Relaxed structures: Hg0.6875Cd0.3125Te/Hg0.375Cd0.625S0.0625Te0.9375 on CdTe(001)

Each layer is strained to the substrate's lattice, and an alloy is one quasirandom cell.

Bulk Hg0.375Cd0.625S0.0625Te0.9375, strained in its (001) plane (10 Cd, 6 Hg, 1 S and 15 Te atoms), relaxed in r2SCAN+rVV10:
32
Lattice="9.232 0 0 0 9.232 0 0 0 12.865" pbc="T T T"
Hg 4.627 0.004 0.809
Hg -0.001 4.628 0.845
Cd 4.629 4.614 0.81
Hg 0 9.219 0.85
Te 2.337 4.64 2.453
Te 6.902 4.653 2.47
Te 2.336 9.208 2.459
Te 6.906 9.194 2.475
Hg 2.326 2.308 4.037
Cd 6.912 2.309 4.023
Hg 2.426 6.923 4.13
Cd 6.75 6.923 4.17
Te 9.228 2.313 5.632
S 4.615 6.922 5.632
Te 9.22 6.921 5.611
Te 4.628 2.307 5.668
Cd 4.616 4.785 7.091
Cd 4.612 9.06 7.085
Cd 0.005 4.628 7.242
Hg -0.001 9.223 7.243
Te 2.349 4.638 8.795
Te 6.888 4.638 8.794
Te 2.353 9.211 8.798
Te 6.876 9.211 8.8
Cd 2.323 2.308 10.407
Cd 6.913 2.309 10.407
Cd 2.307 6.924 10.442
Cd 6.926 6.924 10.443
Te 0.002 2.306 12.054
Te 4.618 2.314 12.051
Te 0.001 6.925 12.057
Te 4.617 6.918 12.057

A superlattice of the two layers (19 Cd, 29 Hg, 2 S and 46 Te atoms), relaxed in r2SCAN:
96
Lattice="9.232 0 0 0 9.232 0 0 0 38.9291" pbc="T T T"
Cd 4.611 9.034 0.688
Hg 0.003 4.646 0.833
Hg 4.62 4.713 0.761
Hg 9.23 9.202 0.866
Te 2.332 4.657 2.429
Te 6.906 4.656 2.434
Te 2.355 9.205 2.413
Te 6.872 9.205 2.414
Hg 2.352 2.308 4.014
Hg 6.88 2.307 4.018
Hg 2.308 6.942 4.102
Hg 6.923 6.944 4.105
Te 0 2.306 5.628
Te 4.615 2.31 5.717
Te 0 6.929 5.725
Te 4.615 6.923 5.741
Hg 0.001 0.04 7.321
Hg 0.003 4.58 7.313
Hg 4.617 0.008 7.363
Cd 4.617 4.608 7.357
Te 2.298 0.002 8.986
Te 6.935 0.007 8.99
Te 2.303 4.613 8.978
Te 6.93 4.612 8.979
Hg 2.312 2.309 10.626
Cd 6.922 2.314 10.616
Cd 2.309 6.919 10.615
Cd 6.921 6.92 10.613
Te -0.001 6.925 12.243
Te 4.624 2.304 12.263
Te 9.227 2.31 12.251
Te 4.615 6.93 12.258
Cd 4.614 0.002 13.907
Hg 9.231 0 13.885
Hg 0 4.619 13.886
Hg 4.617 4.613 13.907
Te 2.3 0.014 15.533
Te 6.929 0.013 15.534
Te 2.3 4.607 15.536
Te 6.934 4.609 15.538
Hg 2.264 2.31 17.199
Hg 6.966 2.31 17.197
Hg 2.303 6.927 17.152
Hg 6.925 6.929 17.156
Te 4.616 2.314 18.791
Te 0 6.928 18.801
Te 4.613 6.925 18.787
Te 9.23 2.306 18.894
Hg 4.631 0.008 20.413
Cd 4.628 4.617 20.414
Hg 0 4.667 20.497
Hg 0.002 9.181 20.509
Te 2.35 4.643 22.086
Te 6.887 4.663 22.102
Te 2.351 9.207 22.094
Te 6.892 9.188 22.111
Hg 2.332 2.31 23.682
Cd 6.907 2.312 23.651
Hg 2.427 6.924 23.766
Cd 6.738 6.923 23.818
Te 9.218 6.923 25.249
Te 4.632 2.309 25.313
Te 9.224 2.316 25.265
S 4.611 6.922 25.289
Cd 4.614 4.785 26.746
Cd 4.61 9.062 26.738
Cd 0.005 4.63 26.882
Hg 9.229 9.225 26.883
Te 2.344 4.635 28.447
Te 6.891 4.636 28.444
Te 2.347 9.215 28.448
Te 6.878 9.214 28.45
Cd 2.316 2.308 30.065
Cd 6.915 2.31 30.063
Cd 2.307 6.926 30.092
Cd 6.921 6.924 30.092
Te 4.617 2.314 31.703
Te 9.231 2.306 31.718
Te 4.615 6.918 31.713
Te 9.23 6.925 31.708
Hg 4.63 0.009 33.334
Cd 4.628 4.61 33.335
Hg 0.001 4.634 33.37
Hg 9.23 9.214 33.374
Te 2.337 4.641 34.982
Te 6.902 4.649 34.998
Te 2.335 9.205 34.983
Te 6.906 9.196 35.006
Hg 2.312 2.308 36.563
Cd 6.916 2.311 36.563
Hg 2.472 6.923 36.667
Cd 6.746 6.917 36.697
Te 0 6.932 38.121
Te 4.62 2.286 38.196
Te 9.229 2.303 38.18
S 4.624 6.901 38.168
